Relaxed crystal structures

LuCrC2 (Pnma), relaxed in r2SCAN:
{"group": "Pnma", "cell": {"a": 5.336, "b": 3.309, "c": 10.106}, "sites": [["Lu", "4c", 0.0919, 0.25, 0.1377], ["Cr", "4c", 0.3996, 0.25, 0.8909], ["C", "4c", 0.1516, 0.25, 0.7521], ["C", "4c", 0.7127, 0.25, 0.0195]]}

LuCrC2 (P63/mmc), relaxed in r2SCAN:
{"group": "P6_3/mmc", "cell": {"a": 3.346, "c": 9.275}, "sites": [["Lu", "2a", 0, 0, 0], ["Cr", "2d", "1/3", "2/3", 0.75], ["C", "4f", "1/3", "2/3", 0.1686]]}

Lu2Cr2C3 (C2/m), relaxed in r2SCAN:
{"group": "C2/m", "cell": {"a": 10.393, "b": 3.307, "c": 5.404, "beta": 106.66}, "sites": [["Lu", "4i", 0.3912, 0, 0.1838], ["Cr", "4i", 0.1543, 0, 0.3827], ["C", "2c", 0, 0, 0.5], ["C", "4i", 0.2815, 0, 0.7363]]}

LuMoC2 (Pnma), relaxed in r2SCAN:
{"group": "Pnma", "cell": {"a": 5.614, "b": 3.302, "c": 10.659}, "sites": [["Lu", "4c", 0.0863, 0.25, 0.1374], ["Mo", "4c", 0.3976, 0.25, 0.8904], ["C", "4c", 0.1562, 0.25, 0.7531], ["C", "4c", 0.7327, 0.25, 0.0124]]}

LuMnC2 (P63/mmc), no spin, relaxed in r2SCAN:
{"group": "P6_3/mmc", "cell": {"a": 3.301, "c": 9.171}, "sites": [["Lu", "2a", 0, 0, 0], ["Mn", "2d", "1/3", "2/3", 0.75], ["C", "4f", "1/3", "2/3", 0.1697]]}

LuMnC2 (Pnma), relaxed in r2SCAN:
{"group": "Pnma", "cell": {"a": 5.178, "b": 3.367, "c": 10.324}, "sites": [["Lu", "4c", 0.0964, 0.25, 0.1374], ["Mn", "4c", 0.4053, 0.25, 0.8912], ["C", "4c", 0.1398, 0.25, 0.7519], ["C", "4c", 0.7065, 0.25, 0.0176]]}

Lu3Nb2C5 (R-3m), relaxed in r2SCAN:
{"group": "R-3m", "cell": {"a": 3.285, "c": 41.26}, "sites": [["Lu", "3a", 0, 0, 0], ["Lu", "6c", 0, 0, 0.2016], ["Nb", "6c", 0, 0, 0.3991], ["C", "6c", 0, 0, 0.0955], ["C", "6c", 0, 0, 0.2976], ["C", "3b", 0, 0, 0.5]]}
